Relaxed structures: amorphous Si50B38P12 oxide

A learned potential made each cell by melting and quenching, and DFT then relaxed it at 0 K.

A cell of the glass, with its volume free (B13O66P5Si17), relaxed in r2SCAN+rVV10:
101
Lattice="11.4568 0 0 0 11.4568 0 0 0 11.4568" pbc="T T T"
O 4.772 2.486 0.134
O 10.615 4.901 0.062
O 7.803 8.683 0.243
O 3.193 7.342 0.328
O 6.809 11.104 0.254
O 0.07 11.434 0.509
O 5.116 9.148 0.564
O 8.981 0.377 0.849
Si 6.615 9.614 0.865
O 2.721 4.759 0.988
B 8.95 8.459 0.979
O 2.641 1.53 1.094
O 0.29 6.807 1.243
O 9.913 9.404 1.153
O 9.065 3.643 1.35
B 10.176 4.407 1.281
Si 10.277 10.968 1.365
B 3.823 4.39 1.732
O 4.951 5.16 1.698
O 9.002 7.351 1.819
O 1.536 8.774 2.399
O 10.809 4.763 2.451
O 6.815 9.541 2.486
Si 3.085 1.912 2.617
O 3.74 3.374 2.636
B 8.382 3.659 2.552
O 7.381 4.57 2.707
Si 0.079 6.192 2.728
Si 6.006 5.383 2.902
O 6.246 6.969 2.947
O 10.501 11.17 2.979
B 9.328 7.514 3.159
O 4.117 0.818 3.253
O 1.761 1.903 3.55
O 1.448 5.975 3.527
O 8.779 2.82 3.554
O 10.54 7.104 3.635
Si 6.856 8.316 3.558
P 1.914 9.11 3.76
O 3.273 9.868 3.875
O 8.406 8.046 4.011
O 5.343 4.924 4.306
O 0.847 9.94 4.537
Si 11.007 10.933 4.49
Si 3.879 11.256 4.494
B 2.028 6.552 4.611
O 2.161 7.914 4.755
O 5.998 8.79 4.837
Si 8.21 2.445 5.018
O 6.619 2.676 4.992
Si 1.573 1.466 5.1
O 0.081 0.85 5.207
O 8.456 0.9 5.337
O 5.232 10.982 5.325
Si 5.512 3.761 5.399
O 2.726 0.376 5.468
B 6.163 9.994 5.465
O 9.898 10.297 5.495
O 4.134 2.924 5.598
O 2.511 5.766 5.586
O 1.812 2.681 6.15
O 8.96 3.274 6.191
O 7.29 10.193 6.212
Si 8.649 11.032 6.215
B 3.058 3.215 6.395
O 6.086 4.568 6.699
Si 2.599 5.599 7.191
O 3.225 4.119 7.395
Si 9.245 3.565 7.75
O 1.099 5.632 7.782
O 3.678 6.638 7.795
O 8.953 11.347 7.798
O 10.532 4.477 7.92
P 6.408 4.242 8.206
O 7.971 4.376 8.34
B 0.389 4.569 8.297
O 9.463 2.16 8.587
O 5.883 2.967 8.662
O 5.965 5.577 8.883
P 9.342 0.695 9.059
O 0.983 3.671 9.102
Si 4.566 6.364 9.128
O 10.572 0.103 9.652
O 4.878 7.777 9.821
O 8.15 0.628 10.042
B 1.268 2.68 9.984
O 3.666 5.421 10.081
O 1.462 11.312 10.057
O 2.634 2.53 10.241
O 3.018 9.566 10.399
B 2.678 10.885 10.397
O 0.335 1.927 10.579
O 1.201 5.986 10.633
O 10.424 7.245 10.562
O 3.728 0.321 10.705
B 0.334 0.486 10.661
Si 4.042 8.499 11.022
P 3.545 1.773 11.257
Si 2.708 5.888 11.284
P 11.281 6.325 11.289
B 7.995 0.225 11.392

A cell of the glass, with its volume free (B14O67P4Si18), relaxed in r2SCAN+rVV10:
103
Lattice="11.4146 0 0 0 11.4146 0 0 0 11.4146" pbc="T T T"
O 8.232 4.607 0.12
O 5.191 8.116 0.178
O 10.922 5.972 0.334
O 2.665 8.803 0.286
O 4.619 2.164 0.608
Si 3.34 3.161 0.615
B 10.291 2.779 0.94
Si 4.072 8.881 1.054
O 10.277 9.784 1.12
Si 5.992 11.056 1.216
Si 1.188 1.263 1.288
O 3.816 4.552 1.331
B 8.95 4.772 1.309
O 4.511 10.432 1.257
O 11.1 1.81 1.452
B 5.681 2.242 1.48
O 2.183 2.51 1.528
O 9.776 3.748 1.747
O 6.211 1.074 1.941
O 7.058 10.068 1.925
O 6.123 3.441 1.953
O 8.671 5.829 2.08
O 1.374 0.06 2.333
Si 5.047 4.599 2.39
O 5.784 6.026 2.5
O 3.853 8.212 2.484
O 9.91 7.753 2.736
Si 10.139 9.344 2.685
B 8.837 6.913 2.859
B 7.596 10.288 3.193
O 0.117 9.772 3.393
O 8.929 10.179 3.365
B 0.821 10.939 3.458
O 7.818 7.264 3.727
O 4.612 4.174 3.91
Si 6.402 6.527 3.942
Si 3.909 8.134 4.08
O 6.724 10.594 4.198
O 2.724 7.096 4.504
O 1.004 0.172 4.642
O 5.349 7.592 4.565
O 9.562 4.767 4.685
B 5.704 4.107 4.783
O 3.636 9.575 4.756
O 6.498 5.221 4.921
O 0.217 6.186 5.017
B 6.472 0.046 5.221
O 5.972 2.917 5.362
O 7.344 1.033 5.58
P 10.549 5.228 5.636
Si 1.54 6.961 5.562
O 9.989 8.963 5.663
O 5.286 11.347 5.904
B 7.047 2.31 5.969
O 1.092 8.479 5.976
Si 4.023 10.38 6.116
Si 1.207 0.193 6.229
O 0.018 4.129 6.321
P 11.151 9.085 6.524
O 2.738 11.251 6.575
O 0.841 1.638 6.815
O 9.896 6.041 6.832
O 7.745 2.972 6.916
O 1.994 6.126 6.87
O 0.193 10.513 6.95
O 4.372 9.326 7.287
Si 0.052 2.904 7.41
O 4.244 6.677 7.42
B 3.154 5.857 7.546
O 9.953 2.499 7.717
B 8.682 2.99 7.879
O 10.96 8.289 7.872
Si 10.011 6.978 8.142
Si 4.319 8.064 8.259
O 3.186 4.783 8.383
O 0.884 3.428 8.701
O 8.588 7.366 8.792
O 7.698 0.496 8.969
O 8.383 3.672 9.038
O 2.951 8.048 9.138
O 10.822 6.073 9.222
O 5.595 8.083 9.227
Si 2.085 4.218 9.422
O 1.66 10.22 9.76
B 8.419 8.208 9.875
O 9.378 9.138 10.119
Si 2.013 8.73 10.241
O 1.527 5.51 10.267
P 7.524 0.622 10.41
O 0.671 7.814 10.439
O 11.013 11.133 10.394
O 2.839 3.328 10.513
P 0.225 6.321 10.536
B 6.028 8.09 10.519
B 0.951 11.162 10.464
Si 8.509 3.329 10.591
O 7.37 8.116 10.739
O 7.414 2.112 10.922
O 9.964 2.724 11.01
O 6.278 11.297 11.013
Si 9.827 10.33 11.107
O 1.583 0.67 11.234
O 8.661 0.035 11.313

A cell of the glass, with its volume free (B14O65P4Si17), relaxed in r2SCAN+rVV10:
100
Lattice="11.1518 0 0 0 11.1518 0 0 0 11.1518" pbc="T T T"
Si 0.616 2.412 0.01
O 4.167 0.274 0.289
O 9.629 7.022 0.322
Si 5.61 8.131 0.489
P 11.133 10.808 0.485
O 6.249 2.606 0.613
O 1.262 3.723 0.737
O 0.801 6.275 0.685
O 9.733 10.523 0.736
P 1.807 5.167 0.816
O 0.447 1.103 1
O 1.011 9.823 1.157
B 10.485 6.48 1.32
O 5.755 5.027 1.416
O 6.594 7.206 1.372
O 5.052 9.259 1.477
O 10.154 5.114 1.656
Si 4.409 10.709 1.717
Si 5.623 3.456 1.816
B 6.716 5.925 1.789
O 4.052 3.191 2.047
O 2.505 5.239 2.186
O 5.496 0.431 2.546
O 10.598 7.355 2.452
O 7.726 5.529 2.615
O 3.054 10.528 2.593
Si 1.614 9.821 2.685
O 9.069 3.134 2.825
Si 9.125 4.759 2.827
O 7.781 0.869 2.909
B 6.72 0.038 3.017
Si 3.166 4.027 3.121
O 6.274 3.198 3.27
O 1.689 8.326 3.341
O 6.82 9.953 3.612
O 0.554 10.644 3.577
Si 0.439 7.331 3.694
Si 8.648 1.912 3.776
O 2.159 3 3.753
B 7.919 9.266 4.033
O 9.186 9.769 3.954
O 4.145 4.953 4.118
O 0.856 5.862 4.219
O 9.686 5.281 4.263
Si 10.363 10.765 4.428
O 9.86 1.121 4.488
B 11.017 4.911 4.492
B 6.673 3.248 4.554
O 7.713 8.043 4.61
O 0.125 3.666 4.85
O 5.907 6.489 4.791
O 7.709 2.501 4.99
B 1.475 3.116 5.038
O 10.833 7.922 5.068
P 5.079 5.26 5.304
B 6.952 7.231 5.37
O 6.074 4.092 5.467
O 1.328 1.827 5.724
O 2.279 4.043 5.833
O 10.747 10.214 5.972
P 10.753 8.73 6.349
O 4.452 5.537 6.624
O 7.195 7.085 6.703
B 1.003 1.885 7.027
O 9.453 8.415 7.078
O 0.815 8.413 7.237
Si 1.78 4.34 7.318
O 0.963 5.768 7.432
O 0.81 3.087 7.709
O 0.917 0.715 7.775
Si 8.042 7.91 7.813
O 5.316 3.73 8.075
B 4.397 4.8 8.086
O 7.214 9.226 8.243
O 3.03 4.447 8.309
Si 1.073 7.115 8.298
B 5.537 2.705 8.915
O 4.76 5.843 9.023
O 8.429 6.976 9.044
O 2.474 7.289 9.068
Si 1.498 0.494 9.245
O 2.933 10.912 9.213
O 4.562 1.802 9.256
O 10.987 7.264 9.28
B 6.409 9.503 9.335
O 5.532 10.534 9.257
O 6.813 2.577 9.463
Si 4.338 0.313 9.825
O 9.904 4.941 9.849
Si 3.609 6.478 9.925
Si 9.705 6.548 9.955
O 1.658 1.901 10.052
O 0.413 10.757 10.121
O 6.516 8.721 10.44
B 9.465 3.826 10.485
O 10.311 2.757 10.611
B 7.108 2.943 10.735
O 2.843 5.319 10.856
O 8.203 3.707 11.005
O 4.284 7.453 11.011
